Relaxed structures: Cmcm Hf3AlN(010) on Fm-3m KCl(100)

4 cells of Hf3AlN(010) on 6 of KCl(100), with [001] along [011]; the film is strained by +0.4% and −0.1% in the plane and +0.0% along its normal. The learned potential PET-MAD placed the film on the substrate, for up to three pairs of terminations. DFT then relaxed up to 6 Å on each side of the interface, with the rest of the substrate held and the rest of the film rigid, and the same atoms of each slab alone.

The interface (24 Al, 36 Cl, 72 Hf, 36 K and 24 N atoms), relaxed in r2SCAN+rVV10:
192
Lattice="8.8252 0 0 0 13.2377 0 0 0 48" pbc="T T F"
Cl 4.41 0.002 6.932
Cl 8.823 0.002 6.932
Cl 4.41 4.414 6.932
Cl 8.823 4.414 6.932
Cl 4.41 8.827 6.932
Cl 8.823 8.827 6.932
K 2.205 2.208 6.958
K 6.618 2.208 6.958
K 2.205 6.621 6.958
K 6.618 6.621 6.958
K 2.205 11.033 6.958
K 6.618 11.033 6.958
K 0.007 0.005 10.05
K 4.42 0.005 10.05
Cl 2.209 2.209 10.051
Cl 6.621 2.209 10.051
K 0.007 4.418 10.05
K 4.42 4.418 10.05
Cl 2.209 6.622 10.051
Cl 6.621 6.622 10.051
K 0.007 8.83 10.05
K 4.42 8.83 10.05
Cl 2.209 11.035 10.051
Cl 6.621 11.035 10.051
Cl 0 0 13.175
Cl 4.413 0 13.175
K 2.206 2.206 13.175
K 6.619 2.206 13.175
Cl 0 4.413 13.175
Cl 4.413 4.413 13.175
K 2.206 6.619 13.175
K 6.619 6.619 13.175
Cl 0 8.825 13.175
Cl 4.413 8.825 13.175
K 2.206 11.031 13.175
K 6.619 11.031 13.175
K 0 0 16.295
K 4.413 0 16.295
Cl 2.206 2.206 16.295
Cl 6.619 2.206 16.295
K 0 4.413 16.295
K 4.413 4.413 16.295
Cl 2.206 6.619 16.295
Cl 6.619 6.619 16.295
K 0 8.825 16.295
K 4.413 8.825 16.295
Cl 2.206 11.031 16.295
Cl 6.619 11.031 16.295
Cl 4.396 0.007 19.271
Cl 8.807 0.008 19.399
K 2.169 2.191 19.409
K 6.622 2.192 19.41
Cl 4.396 4.452 19.351
Cl 4.396 8.801 19.352
K 2.169 11.062 19.409
K 6.622 11.061 19.41
Cl 8.809 4.45 19.515
K 2.178 6.626 19.453
K 6.615 6.626 19.454
Cl 8.809 8.803 19.516
K 4.383 0.015 22.268
K 4.378 4.265 22.354
K 4.38 9.005 22.354
Cl 2.293 2.089 22.505
Cl 6.468 2.094 22.506
Cl 2.293 11.179 22.506
Cl 6.469 11.175 22.505
K 8.792 0.016 22.658
K 8.795 4.245 22.775
K 8.794 9.022 22.774
Cl 2.486 6.636 23.189
Cl 6.274 6.635 23.19
Hf 2.553 1.697 25.319
Hf 6.206 1.695 25.319
Hf 2.554 11.578 25.32
Hf 6.206 11.578 25.32
Hf 2.626 4.993 25.478
Hf 6.133 4.993 25.477
Hf 2.626 8.28 25.478
Hf 6.133 8.28 25.477
Hf 8.792 0.018 26.257
Hf 8.793 3.348 26.303
Hf 8.792 9.925 26.304
Hf 8.793 6.637 26.438
N 2.205 0.018 26.713
N 6.554 0.017 26.713
N 2.206 3.313 26.766
N 6.553 3.313 26.764
N 2.191 6.637 26.789
N 6.569 6.636 26.788
N 2.206 9.961 26.766
N 6.553 9.96 26.765
Hf 4.379 0.018 27.227
Hf 4.38 3.298 27.316
Hf 4.38 9.974 27.316
Hf 4.38 6.636 27.379
Hf 1.807 1.66 28.214
Hf 6.952 1.66 28.214
Hf 1.807 11.614 28.214
Hf 6.952 11.613 28.214
Hf 1.81 4.965 28.274
Hf 6.949 4.964 28.273
Hf 1.81 8.309 28.274
Hf 6.949 8.308 28.274
Al 8.792 0.018 29.618
Al 4.38 1.644 29.584
Al 8.792 3.294 29.622
Al 4.38 4.964 29.621
Al 8.792 6.637 29.626
Al 4.379 8.309 29.621
Al 8.792 9.98 29.622
Al 4.379 11.629 29.584
Hf 2.541 0.025 30.978
Hf 6.218 0.01 30.977
Hf 2.541 3.334 30.978
Hf 6.218 3.319 30.977
Hf 2.541 6.643 30.978
Hf 6.218 6.629 30.977
Hf 6.218 9.938 30.977
Hf 2.541 9.953 30.978
Hf 8.793 1.673 31.937
Hf 8.793 4.982 31.937
Hf 8.793 8.292 31.937
Hf 8.793 11.601 31.937
N 2.174 1.677 32.434
N 6.587 1.67 32.431
N 2.174 4.986 32.434
N 6.587 4.979 32.431
N 2.174 8.296 32.434
N 6.587 8.289 32.431
N 2.174 11.605 32.434
N 6.587 11.598 32.431
Hf 4.38 1.673 32.925
Hf 4.38 4.982 32.925
Hf 4.38 8.292 32.925
Hf 4.38 11.601 32.925
Hf 1.804 0.018 33.886
Hf 6.96 0.021 33.887
Hf 1.804 3.327 33.886
Hf 6.96 3.33 33.887
Hf 1.804 6.637 33.886
Hf 6.96 6.639 33.887
Hf 1.804 9.946 33.886
Hf 6.96 9.949 33.887
Al 4.381 0.017 35.233
Al 4.381 3.326 35.233
Al 4.381 6.636 35.233
Al 4.381 9.945 35.233
Al 8.795 1.675 35.297
Al 8.795 4.984 35.297
Al 8.795 8.293 35.297
Al 8.795 11.603 35.297
Hf 2.536 1.672 36.647
Hf 6.223 1.672 36.645
Hf 2.536 4.982 36.647
Hf 6.223 4.982 36.645
Hf 2.536 8.291 36.647
Hf 6.223 8.291 36.645
Hf 2.536 11.601 36.647
Hf 6.223 11.601 36.645
Hf 8.793 0.017 37.581
Hf 8.793 3.326 37.581
Hf 8.793 6.636 37.581
Hf 8.793 9.945 37.581
N 2.155 0.019 38.121
N 6.602 0.016 38.121
N 2.155 3.328 38.121
N 6.602 3.326 38.121
N 2.155 6.638 38.121
N 6.602 6.635 38.121
N 2.155 9.947 38.121
N 6.602 9.945 38.121
Hf 4.378 0.018 38.555
Hf 4.378 3.328 38.555
Hf 4.378 6.637 38.555
Hf 4.378 9.946 38.555
Hf 1.746 1.672 39.552
Hf 7.012 1.671 39.553
Hf 1.746 4.982 39.552
Hf 7.012 4.98 39.553
Hf 1.746 8.291 39.552
Hf 7.012 8.29 39.553
Hf 1.746 11.601 39.552
Hf 7.012 11.599 39.553
Al 4.378 1.677 40.828
Al 4.378 4.987 40.828
Al 4.378 8.296 40.828
Al 4.378 11.605 40.828
Al 8.792 0.017 41.073
Al 8.792 3.326 41.073
Al 8.792 6.636 41.073
Al 8.792 9.945 41.073

The strained slab of Cmcm Hf3AlN(010) alone (24 Al, 72 Hf and 24 N atoms), relaxed in r2SCAN+rVV10:
120
Lattice="8.8252 0 0 0 13.2377 0 0 0 28.8" pbc="T T F"
Hf 2.705 1.675 6.608
Hf 6.054 1.675 6.608
Hf 2.705 4.985 6.608
Hf 6.054 4.984 6.608
Hf 2.705 8.294 6.608
Hf 6.054 8.294 6.608
Hf 2.705 11.604 6.608
Hf 6.054 11.603 6.608
Hf 8.794 0.02 7.425
Hf 8.794 3.33 7.425
Hf 8.794 6.639 7.425
Hf 8.794 9.949 7.425
N 2.198 0.021 7.92
N 6.563 0.02 7.919
N 2.198 3.33 7.92
N 6.563 3.329 7.919
N 2.198 6.64 7.92
N 6.563 6.639 7.919
N 2.198 9.949 7.92
N 6.563 9.948 7.919
Hf 4.38 0.02 8.539
Hf 4.38 3.33 8.539
Hf 4.38 6.639 8.539
Hf 4.38 9.949 8.539
Hf 1.782 1.676 9.399
Hf 6.98 1.675 9.398
Hf 1.782 4.985 9.399
Hf 6.98 4.984 9.398
Hf 1.782 8.294 9.399
Hf 6.98 8.293 9.398
Hf 1.782 11.604 9.399
Hf 6.98 11.603 9.398
Al 8.793 0.021 10.797
Al 4.381 1.675 10.793
Al 8.793 3.33 10.797
Al 4.381 4.984 10.793
Al 8.793 6.639 10.797
Al 4.381 8.294 10.793
Al 8.793 9.949 10.797
Al 4.381 11.603 10.793
Hf 2.543 0.027 12.141
Hf 6.22 0.013 12.14
Hf 2.543 3.337 12.141
Hf 6.22 3.322 12.14
Hf 2.543 6.646 12.141
Hf 6.22 6.632 12.14
Hf 6.22 9.941 12.14
Hf 2.543 9.956 12.141
Hf 8.794 1.676 13.1
Hf 8.794 4.985 13.1
Hf 8.794 8.295 13.1
Hf 8.794 11.604 13.1
N 2.176 1.68 13.597
N 6.589 1.673 13.594
N 2.176 4.989 13.597
N 6.589 4.982 13.594
N 2.176 8.299 13.597
N 6.589 8.292 13.594
N 2.176 11.608 13.597
N 6.589 11.601 13.594
Hf 4.381 1.676 14.088
Hf 4.381 4.985 14.088
Hf 4.381 8.294 14.088
Hf 4.381 11.604 14.088
Hf 1.806 0.021 15.049
Hf 6.961 0.024 15.05
Hf 1.806 3.33 15.049
Hf 6.961 3.333 15.05
Hf 1.806 6.64 15.049
Hf 6.961 6.642 15.05
Hf 1.806 9.949 15.049
Hf 6.961 9.952 15.05
Al 4.382 0.019 16.396
Al 4.382 3.329 16.396
Al 4.382 6.638 16.396
Al 4.382 9.948 16.396
Al 8.796 1.677 16.46
Al 8.796 4.987 16.46
Al 8.796 8.296 16.46
Al 8.796 11.606 16.46
Hf 2.538 1.675 17.809
Hf 6.225 1.675 17.808
Hf 2.538 4.985 17.809
Hf 6.225 4.985 17.808
Hf 2.538 8.294 17.809
Hf 6.225 8.294 17.808
Hf 2.538 11.604 17.809
Hf 6.225 11.604 17.808
Hf 8.795 0.019 18.744
Hf 8.795 3.329 18.744
Hf 8.795 6.638 18.744
Hf 8.795 9.948 18.744
N 2.157 0.022 19.284
N 6.603 0.019 19.284
N 2.157 3.331 19.284
N 6.603 3.329 19.284
N 2.157 6.641 19.284
N 6.603 6.638 19.284
N 6.603 9.948 19.284
N 2.157 9.95 19.284
Hf 4.379 0.021 19.718
Hf 4.379 3.33 19.718
Hf 4.379 6.64 19.718
Hf 4.379 9.949 19.718
Hf 1.748 1.675 20.715
Hf 7.013 1.674 20.716
Hf 1.748 4.985 20.715
Hf 7.013 4.983 20.716
Hf 1.748 8.294 20.715
Hf 7.013 8.293 20.716
Hf 1.748 11.604 20.715
Hf 7.013 11.602 20.716
Al 4.379 1.68 21.991
Al 4.379 4.989 21.991
Al 4.379 8.299 21.991
Al 4.379 11.608 21.991
Al 8.793 0.019 22.235
Al 8.793 3.329 22.235
Al 8.793 6.638 22.235
Al 8.793 9.948 22.235

The interface (24 Al, 36 Cl, 72 Hf, 36 K and 24 N atoms), relaxed in r2SCAN+rVV10:
192
Lattice="8.8252 0 0 0 13.2377 0 0 0 48" pbc="T T F"
Cl 4.41 0.002 7.094
Cl 8.823 0.002 7.094
K 2.205 2.208 7.12
K 6.618 2.208 7.12
Cl 4.41 4.414 7.094
Cl 8.823 4.414 7.094
K 2.205 6.621 7.12
K 6.618 6.621 7.12
Cl 4.41 8.827 7.094
Cl 8.823 8.827 7.094
K 2.205 11.033 7.12
K 6.618 11.033 7.12
K 0.007 0.005 10.212
K 4.42 0.005 10.212
Cl 2.209 2.209 10.213
Cl 6.621 2.209 10.213
K 0.007 4.418 10.212
K 4.42 4.418 10.212
Cl 2.209 6.622 10.213
Cl 6.621 6.622 10.213
K 0.007 8.83 10.212
K 4.42 8.83 10.212
Cl 2.209 11.035 10.213
Cl 6.621 11.035 10.213
Cl 0 0 13.337
Cl 4.413 0 13.337
K 2.206 2.206 13.337
K 6.619 2.206 13.337
Cl 0 4.413 13.337
Cl 4.413 4.413 13.337
K 2.206 6.619 13.337
K 6.619 6.619 13.337
Cl 0 8.825 13.337
Cl 4.413 8.825 13.337
K 2.206 11.031 13.337
K 6.619 11.031 13.337
K 0 0 16.457
K 4.413 0 16.457
Cl 2.206 2.206 16.457
Cl 6.619 2.206 16.457
K 0 4.413 16.457
K 4.413 4.413 16.457
Cl 2.206 6.619 16.457
Cl 6.619 6.619 16.457
K 0 8.825 16.457
K 4.413 8.825 16.457
Cl 2.206 11.031 16.457
Cl 6.619 11.031 16.457
K 2.206 11.013 19.416
K 2.207 2.205 19.532
K 2.207 6.582 19.531
K 6.62 2.157 19.619
Cl 4.475 4.393 19.637
Cl 8.764 4.393 19.637
K 6.62 6.627 19.617
Cl 4.439 8.797 19.59
Cl 8.8 8.797 19.591
K 6.619 11.012 19.624
Cl 4.438 13.226 19.591
Cl 8.801 13.226 19.592
Cl 2.212 10.994 22.289
Cl 2.211 2.292 22.526
Cl 2.211 6.448 22.523
K 4.454 4.372 22.849
K 8.794 4.372 22.849
K 0.149 8.836 22.787
K 4.273 8.835 22.786
K 0.147 13.147 22.789
K 4.275 13.148 22.788
Cl 6.624 1.803 23.013
Cl 6.624 6.938 23.02
Cl 6.624 10.988 23.039
Al 2.213 2.63 25.202
Al 2.213 6.086 25.207
Al 2.213 9.342 25.448
Al 6.625 10.975 25.426
Al 2.213 12.604 25.444
Al 6.625 1.349 25.452
Al 6.625 7.375 25.453
Al 6.626 4.358 25.622
Hf 0.435 4.357 26.735
Hf 3.991 4.356 26.736
Hf 0.42 1.066 26.768
Hf 4.006 1.065 26.769
Hf 0.418 7.648 26.77
Hf 4.007 7.647 26.771
Hf 0.395 10.975 26.768
Hf 4.032 10.975 26.768
Hf 6.625 9.266 27.636
Hf 6.626 12.685 27.632
Hf 6.626 2.733 27.826
Hf 6.626 5.982 27.826
N 0.024 2.717 28.192
N 4.403 2.717 28.192
N 0.023 5.996 28.193
N 4.403 5.995 28.193
N 4.438 9.316 28.174
N 8.813 9.317 28.174
N 4.439 12.634 28.173
N 8.813 12.635 28.173
Hf 2.213 2.696 28.725
Hf 2.213 6.016 28.725
Hf 2.213 9.322 28.699
Hf 2.213 12.628 28.699
Hf 4.808 10.976 29.636
Hf 8.444 10.976 29.636
Hf 4.783 1.04 29.658
Hf 8.468 1.04 29.658
Hf 4.755 4.356 29.676
Hf 8.497 4.357 29.676
Hf 4.783 7.673 29.659
Hf 8.468 7.674 29.659
Al 2.212 1.045 30.99
Al 2.212 4.354 30.99
Al 2.212 7.664 30.99
Al 2.212 10.973 30.99
Al 6.627 2.703 31.055
Al 6.627 6.013 31.055
Al 6.627 9.322 31.055
Al 6.627 12.631 31.055
Hf 0.373 2.708 32.401
Hf 4.051 2.693 32.4
Hf 0.373 6.017 32.401
Hf 4.051 6.003 32.4
Hf 0.373 9.326 32.401
Hf 4.051 9.312 32.4
Hf 0.373 12.636 32.401
Hf 4.051 12.621 32.4
Hf 6.625 1.047 33.36
Hf 6.625 4.356 33.36
Hf 6.625 7.666 33.36
Hf 6.625 10.975 33.36
N 4.419 1.044 33.853
N 0.006 1.051 33.856
N 0.006 4.36 33.856
N 4.419 4.353 33.853
N 0.006 7.67 33.856
N 4.419 7.663 33.853
N 0.006 10.979 33.856
N 4.419 10.972 33.853
Hf 2.212 1.046 34.348
Hf 2.212 4.356 34.348
Hf 2.212 7.665 34.348
Hf 2.212 10.975 34.348
Hf 4.792 2.704 35.309
Hf 8.461 2.701 35.308
Hf 4.792 6.013 35.309
Hf 8.461 6.011 35.308
Hf 4.792 9.323 35.309
Hf 8.461 9.32 35.308
Hf 4.792 12.632 35.309
Hf 8.461 12.629 35.308
Al 6.629 1.047 36.644
Al 2.212 2.7 36.646
Al 6.629 4.356 36.644
Al 2.212 6.009 36.646
Al 6.629 7.666 36.644
Al 2.212 9.319 36.646
Al 6.629 10.975 36.644
Al 2.212 12.628 36.646
Hf 0.406 1.046 38.083
Hf 4.019 1.045 38.078
Hf 0.406 4.355 38.083
Hf 4.019 4.354 38.078
Hf 0.406 7.665 38.083
Hf 4.019 7.664 38.078
Hf 0.406 10.974 38.083
Hf 4.019 10.973 38.078
Hf 6.625 2.701 38.889
Hf 6.625 6.011 38.889
Hf 6.625 9.32 38.889
Hf 6.625 12.629 38.889
N 4.466 2.7 39.521
N 8.779 2.703 39.527
N 4.466 6.009 39.521
N 8.779 6.012 39.527
N 4.466 9.319 39.521
N 8.779 9.322 39.527
N 4.466 12.628 39.521
N 8.779 12.631 39.527
Hf 2.212 2.699 40.074
Hf 2.212 6.008 40.074
Hf 2.212 9.317 40.074
Hf 2.212 12.627 40.074
Hf 4.981 1.046 40.883
Hf 8.259 1.048 40.885
Hf 4.981 4.355 40.883
Hf 8.259 4.358 40.885
Hf 4.981 7.665 40.883
Hf 8.259 7.667 40.885
Hf 4.981 10.974 40.883
Hf 8.259 10.977 40.885

The strained slab of Cmcm Hf3AlN(010) alone (24 Al, 72 Hf and 24 N atoms), relaxed in r2SCAN+rVV10:
120
Lattice="8.8252 0 0 0 13.2377 0 0 0 28.8" pbc="T T F"
Al 2.218 2.697 6.66
Al 2.218 6.006 6.66
Al 2.218 9.316 6.66
Al 2.218 12.625 6.66
Al 6.63 1.043 6.91
Al 6.63 4.351 6.91
Al 6.63 7.668 6.91
Al 6.63 10.969 6.91
Hf 0.425 1.042 8.102
Hf 4.01 1.042 8.102
Hf 0.425 4.352 8.102
Hf 4.01 4.351 8.102
Hf 0.425 7.662 8.102
Hf 4.01 7.661 8.102
Hf 0.425 10.971 8.102
Hf 4.01 10.97 8.103
Hf 6.63 2.697 9.119
Hf 6.63 6.008 9.117
Hf 6.63 9.317 9.121
Hf 6.63 12.625 9.118
N 0.013 2.698 9.534
N 4.422 2.697 9.535
N 0.013 6.007 9.534
N 4.422 6.006 9.534
N 0.013 9.316 9.535
N 4.422 9.316 9.535
N 0.013 12.626 9.535
N 4.422 12.625 9.535
Hf 2.218 2.697 10.056
Hf 2.218 6.006 10.056
Hf 2.218 9.316 10.056
Hf 2.218 12.625 10.056
Hf 4.777 1.042 11.01
Hf 8.484 1.043 11.01
Hf 4.777 4.352 11.01
Hf 8.483 4.353 11.009
Hf 4.777 7.661 11.01
Hf 8.484 7.662 11.01
Hf 4.777 10.971 11.01
Hf 8.484 10.972 11.01
Al 2.217 1.041 12.342
Al 2.217 4.35 12.342
Al 2.217 7.66 12.342
Al 2.217 10.969 12.342
Al 6.631 2.699 12.407
Al 6.631 6.008 12.407
Al 6.631 9.318 12.407
Al 6.631 12.627 12.407
Hf 0.378 2.703 13.753
Hf 4.055 2.689 13.751
Hf 0.378 6.013 13.753
Hf 4.055 5.998 13.751
Hf 0.378 9.322 13.753
Hf 4.055 9.308 13.751
Hf 0.378 12.632 13.753
Hf 4.055 12.617 13.751
Hf 6.629 1.042 14.712
Hf 6.629 4.352 14.712
Hf 6.629 7.661 14.712
Hf 6.629 10.971 14.712
N 0.011 1.046 15.208
N 4.424 1.04 15.205
N 4.424 4.349 15.205
N 0.011 4.356 15.208
N 0.011 7.665 15.208
N 4.424 7.658 15.205
N 0.011 10.975 15.208
N 4.424 10.968 15.205
Hf 2.216 1.042 15.699
Hf 2.216 4.352 15.699
Hf 2.216 7.661 15.699
Hf 2.216 10.97 15.699
Hf 4.796 2.7 16.661
Hf 8.466 2.697 16.66
Hf 4.796 6.009 16.661
Hf 8.466 6.006 16.66
Hf 4.796 9.318 16.661
Hf 8.466 9.316 16.66
Hf 4.796 12.628 16.661
Hf 8.466 12.625 16.66
Al 6.633 1.043 17.996
Al 2.217 2.696 17.998
Al 6.633 4.352 17.996
Al 2.217 6.005 17.998
Al 6.633 7.662 17.996
Al 2.217 9.314 17.998
Al 6.633 10.971 17.996
Al 2.217 12.624 17.998
Hf 0.411 1.042 19.435
Hf 4.023 1.04 19.43
Hf 4.023 4.35 19.43
Hf 0.411 4.351 19.435
Hf 0.411 7.66 19.435
Hf 4.023 7.659 19.43
Hf 0.411 10.97 19.435
Hf 4.023 10.969 19.43
Hf 6.629 2.697 20.241
Hf 6.629 6.006 20.241
Hf 6.629 9.316 20.241
Hf 6.629 12.625 20.241
N 4.471 2.696 20.873
N 8.784 2.698 20.879
N 4.471 6.005 20.873
N 8.784 6.008 20.879
N 4.471 9.315 20.873
N 8.784 9.317 20.879
N 4.471 12.624 20.873
N 8.784 12.627 20.879
Hf 2.216 2.694 21.425
Hf 2.216 6.004 21.425
Hf 2.216 9.313 21.425
Hf 2.216 12.623 21.425
Hf 4.986 1.041 22.235
Hf 8.264 1.044 22.237
Hf 4.986 4.351 22.235
Hf 8.264 4.354 22.237
Hf 4.986 7.66 22.235
Hf 8.264 7.663 22.237
Hf 4.986 10.97 22.235
Hf 8.264 10.973 22.237

The interface (24 Al, 36 Cl, 72 Hf, 36 K and 24 N atoms), relaxed in r2SCAN+rVV10:
192
Lattice="8.8252 0 0 0 13.2377 0 0 0 50.4" pbc="T T F"
Cl 4.41 0.002 7.492
Cl 8.823 0.002 7.492
K 2.205 2.208 7.518
K 6.618 2.208 7.518
Cl 4.41 4.414 7.492
Cl 8.823 4.414 7.492
K 2.205 6.621 7.518
K 6.618 6.621 7.518
Cl 4.41 8.827 7.492
Cl 8.823 8.827 7.492
K 2.205 11.033 7.518
K 6.618 11.033 7.518
K 0.007 0.005 10.61
K 4.42 0.005 10.61
Cl 2.209 2.209 10.611
Cl 6.621 2.209 10.611
K 0.007 4.418 10.61
K 4.42 4.418 10.61
Cl 2.209 6.622 10.611
Cl 6.621 6.622 10.611
K 0.007 8.83 10.61
K 4.42 8.83 10.61
Cl 2.209 11.035 10.611
Cl 6.621 11.035 10.611
Cl 0 0 13.735
Cl 4.413 0 13.735
K 2.206 2.206 13.735
K 6.619 2.206 13.735
Cl 0 4.413 13.735
Cl 4.413 4.413 13.735
K 2.206 6.619 13.735
K 6.619 6.619 13.735
Cl 0 8.825 13.735
Cl 4.413 8.825 13.735
K 2.206 11.031 13.735
K 6.619 11.031 13.735
K 0 0 16.855
K 4.413 0 16.855
Cl 2.206 2.206 16.855
Cl 6.619 2.206 16.855
K 0 4.413 16.855
K 4.413 4.413 16.855
Cl 2.206 6.619 16.855
Cl 6.619 6.619 16.855
K 0 8.825 16.855
K 4.413 8.825 16.855
Cl 2.206 11.031 16.855
Cl 6.619 11.031 16.855
K 2.205 2.18 19.939
K 2.205 6.597 19.907
K 6.618 6.599 19.929
K 2.205 11.015 19.939
K 6.618 2.219 19.959
Cl 4.42 4.398 19.988
Cl 8.815 4.398 19.989
Cl 4.419 8.796 19.989
Cl 8.816 8.797 19.989
K 6.618 10.975 19.962
Cl 4.458 13.216 20.021
Cl 8.777 13.216 20.021
Cl 2.206 2.147 22.945
Cl 2.205 6.576 22.9
Cl 2.205 11.013 22.946
Cl 6.618 6.57 23.035
Cl 6.618 2.494 23.103
Cl 6.617 10.646 23.106
K 0.206 4.407 23.188
K 4.205 4.408 23.186
K 0.209 8.746 23.186
K 4.2 8.747 23.187
K 0.138 13.199 23.187
K 4.272 13.198 23.187
Al 6.618 6.558 25.39
Al 6.618 3.066 25.49
Al 6.618 10.047 25.494
Al 6.618 13.171 25.817
Hf 4.852 1.6 27.205
Hf 8.384 1.6 27.205
Hf 4.984 4.895 27.159
Hf 8.253 4.895 27.159
Hf 4.983 8.215 27.16
Hf 8.254 8.214 27.16
Hf 4.849 11.509 27.205
Hf 8.386 11.509 27.205
Hf 2.206 3.255 28.125
Hf 2.206 6.555 28.078
Hf 2.206 9.853 28.127
Hf 2.206 13.174 28.166
N 4.423 6.555 28.534
N 8.813 6.554 28.534
N 4.416 3.261 28.569
N 8.82 3.26 28.569
N 4.415 9.849 28.57
N 8.821 9.848 28.57
N 0.013 13.173 28.594
N 4.398 13.174 28.595
Hf 6.618 13.173 29.116
Hf 6.618 3.233 29.161
Hf 6.618 6.555 29.171
Hf 6.618 9.876 29.161
Hf 0.38 4.909 30.037
Hf 4.032 4.91 30.038
Hf 0.38 8.199 30.038
Hf 4.032 8.2 30.038
Hf 0.38 1.595 30.073
Hf 4.032 1.596 30.073
Hf 0.38 11.513 30.073
Hf 4.031 11.514 30.073
Al 6.618 1.579 31.418
Al 2.206 3.261 31.441
Al 6.618 4.896 31.42
Al 2.206 6.554 31.441
Al 6.618 8.213 31.42
Al 2.206 9.848 31.441
Al 6.618 11.529 31.418
Al 2.206 13.174 31.448
Hf 8.457 3.237 32.788
Hf 4.78 3.252 32.789
Hf 8.457 6.547 32.788
Hf 4.78 6.561 32.789
Hf 4.78 9.871 32.789
Hf 8.457 9.856 32.788
Hf 4.78 13.18 32.789
Hf 8.457 13.166 32.788
Hf 2.206 1.591 33.748
Hf 2.206 4.9 33.748
Hf 2.206 8.21 33.748
Hf 2.206 11.519 33.748
N 0.001 1.588 34.242
N 4.413 1.595 34.245
N 0.001 4.897 34.242
N 4.413 4.904 34.245
N 0.001 8.207 34.242
N 4.413 8.214 34.245
N 0.001 11.516 34.242
N 4.413 11.523 34.245
Hf 6.618 1.591 34.736
Hf 6.618 4.9 34.736
Hf 6.618 8.21 34.736
Hf 6.618 11.519 34.736
Hf 0.373 3.248 35.697
Hf 4.043 3.245 35.696
Hf 0.373 6.557 35.697
Hf 4.043 6.555 35.696
Hf 0.373 9.867 35.697
Hf 4.043 9.864 35.696
Hf 0.373 13.176 35.697
Hf 4.043 13.174 35.696
Al 6.619 3.244 37.044
Al 6.619 6.553 37.044
Al 6.619 9.863 37.044
Al 6.619 13.172 37.044
Al 2.208 1.593 37.108
Al 2.208 4.902 37.108
Al 2.208 8.211 37.108
Al 2.208 11.521 37.108
Hf 4.782 1.59 38.467
Hf 8.454 1.591 38.463
Hf 4.782 4.899 38.467
Hf 8.454 4.9 38.463
Hf 4.782 8.209 38.467
Hf 8.454 8.209 38.463
Hf 4.782 11.518 38.467
Hf 8.454 11.519 38.463
Hf 2.206 3.245 39.392
Hf 2.206 6.554 39.392
Hf 2.206 9.864 39.392
Hf 2.206 13.173 39.392
N 0.022 3.244 39.912
N 4.384 3.246 39.913
N 0.022 6.554 39.912
N 4.384 6.555 39.913
N 0.022 9.863 39.912
N 4.384 9.865 39.913
N 0.022 13.173 39.912
N 4.384 13.174 39.913
Hf 6.617 3.243 40.375
Hf 6.617 6.552 40.375
Hf 6.617 9.862 40.375
Hf 6.617 13.171 40.375
Hf 0.436 1.589 41.352
Hf 3.969 1.591 41.354
Hf 0.436 4.899 41.352
Hf 3.969 4.901 41.354
Hf 0.436 8.208 41.352
Hf 3.969 8.21 41.354
Hf 0.436 11.518 41.352
Hf 3.969 11.52 41.354
Al 2.207 3.247 42.904
Al 2.207 6.556 42.904
Al 2.207 9.866 42.904
Al 2.207 13.175 42.904
